Relaxed crystal structures

UAsS (P4/nmm), relaxed in r2SCAN:
{"group": "P4/nmm", "origin": 2, "cell": {"a": 3.907, "c": 8.424}, "sites": [["U", "2c", 0.25, 0.25, 0.2828], ["As", "2a", 0.75, 0.25, 0], ["S", "2c", 0.25, 0.25, 0.6292]]}

UAsS (P4/nmm), relaxed in PBEsol:
{"group": "P4/nmm", "origin": 2, "cell": {"a": 3.799, "c": 7.934}, "sites": [["U", "2c", 0.25, 0.25, 0.2944], ["As", "2a", 0.75, 0.25, 0], ["S", "2c", 0.25, 0.25, 0.6396]]}

LaAsS (P4/nmm), relaxed in r2SCAN:
{"group": "P4/nmm", "origin": 2, "cell": {"a": 3.992, "c": 8.944}, "sites": [["La", "2c", 0.25, 0.25, 0.2916], ["As", "2a", 0.75, 0.25, 0], ["S", "2c", 0.25, 0.25, 0.6277]]}

LuAsS (P4/nmm), relaxed in r2SCAN:
{"group": "P4/nmm", "origin": 2, "cell": {"a": 3.753, "c": 8.331}, "sites": [["Lu", "2c", 0.25, 0.25, 0.2906], ["As", "2a", 0.75, 0.25, 0], ["S", "2c", 0.25, 0.25, 0.6246]]}

NpAsS (P21/m), relaxed in r2SCAN:
{"group": "P2_1/m", "cell": {"a": 3.951, "b": 3.892, "c": 8.551, "beta": 90.77}, "sites": [["Np", "2e", 0.2394, 0.25, 0.2903], ["As", "2e", 0.7103, 0.25, 0.0053], ["S", "2e", 0.2547, 0.25, 0.6298]]}

PuAsS (P4/nmm), relaxed in r2SCAN:
{"group": "P4/nmm", "origin": 2, "cell": {"a": 3.895, "c": 8.454}, "sites": [["Pu", "2c", 0.25, 0.25, 0.289], ["As", "2a", 0.75, 0.25, 0], ["S", "2c", 0.25, 0.25, 0.6341]]}

UAsS (I4/mmm), relaxed in r2SCAN:
{"group": "I4/mmm", "cell": {"a": 3.921, "c": 16.731}, "sites": [["U", "4e", 0, 0, 0.1405], ["As", "4c", 0, 0.5, 0], ["S", "4e", 0, 0, 0.3135]]}

LuAsS (I4/mmm), relaxed in r2SCAN:
{"group": "I4/mmm", "cell": {"a": 3.757, "c": 16.729}, "sites": [["Lu", "4e", 0, 0, 0.1462], ["As", "4c", 0, 0.5, 0], ["S", "4e", 0, 0, 0.3121]]}

CeAsS (P4/nmm), relaxed in r2SCAN:
{"group": "P4/nmm", "origin": 2, "cell": {"a": 3.956, "c": 8.622}, "sites": [["Ce", "2c", 0.25, 0.25, 0.288], ["As", "2a", 0.75, 0.25, 0], ["S", "2c", 0.25, 0.25, 0.6299]]}

ZrAsS (P4/nmm), relaxed in r2SCAN:
{"group": "P4/nmm", "origin": 2, "cell": {"a": 3.775, "c": 7.748}, "sites": [["Zr", "2c", 0.25, 0.25, 0.2723], ["As", "2a", 0.75, 0.25, 0], ["S", "2c", 0.25, 0.25, 0.6255]]}

CeAsS (P4/nmm), relaxed in PBEsol:
{"group": "P4/nmm", "origin": 2, "cell": {"a": 3.89, "c": 8.236}, "sites": [["Ce", "2c", 0.25, 0.25, 0.2885], ["As", "2a", 0.75, 0.25, 0], ["S", "2c", 0.25, 0.25, 0.6351]]}
